Relaxed point defects in Ga3Ni4Ge4 (R-3m)

Each is one defect in a periodic cell, named by the atoms that it adds and removes. Nearby atoms may have rearranged, and its site needn't be the most stable one. Unless it was free, the lattice is the bulk crystal's, which may come from another functional.

One interstitial H atom (Ga12Ge16HNi16), relaxed in LDA with the lattice free:
45
Lattice="-7.9072 0.0207 0.0383 11.8429 6.8375 -0.0766 7.9739 -4.5683 -11.395" pbc="T T T"
Ga 4.046 -4.553 -11.37
Ga 9.962 -1.125 -11.409
Ni 4.014 -2.272 -10.672
Ni 7.98 -2.262 -10.686
Ni 13.913 1.137 -10.724
Ni 10.001 1.184 -10.641
H 11.079 1.807 -9.794
Ga 2.02 -3.424 -9.699
Ga 5.967 -3.327 -9.705
Ga 11.985 -0.074 -9.743
Ga 7.961 0.006 -9.708
Ge 0.022 -2.287 -8.203
Ge 3.955 -2.306 -8.211
Ge 5.941 1.136 -8.241
Ge 9.848 1.096 -8.15
Ni 9.866 3.397 -7.364
Ni 13.831 3.395 -7.39
Ni 3.943 -0.018 -7.326
Ni 7.868 -0.048 -7.314
Ge 11.865 2.26 -6.569
Ge 1.973 -1.167 -6.482
Ge 5.914 -1.176 -6.511
Ge 7.887 2.265 -6.52
Ge 0.013 0.004 -4.86
Ge 3.973 -0.004 -4.898
Ge 5.94 3.426 -4.914
Ge 9.894 3.416 -4.937
Ni -1.96 -1.136 -4.053
Ni 2.002 -1.144 -4.067
Ni 3.968 2.287 -4.113
Ni 7.921 2.279 -4.105
Ge 1.991 1.145 -3.183
Ge 5.939 1.132 -3.203
Ge 7.918 4.568 -3.21
Ge 11.861 4.551 -3.241
Ga 0.018 2.319 -1.698
Ga 3.964 2.285 -1.732
Ga 5.957 5.709 -1.736
Ga 9.89 5.706 -1.746
Ni 2.011 1.157 -0.755
Ni 3.962 4.565 -0.779
Ni 7.939 4.58 -0.759
Ni -1.97 1.163 -0.741
Ga 0.04 0.019 -0.133
Ga 5.943 3.427 -0.076
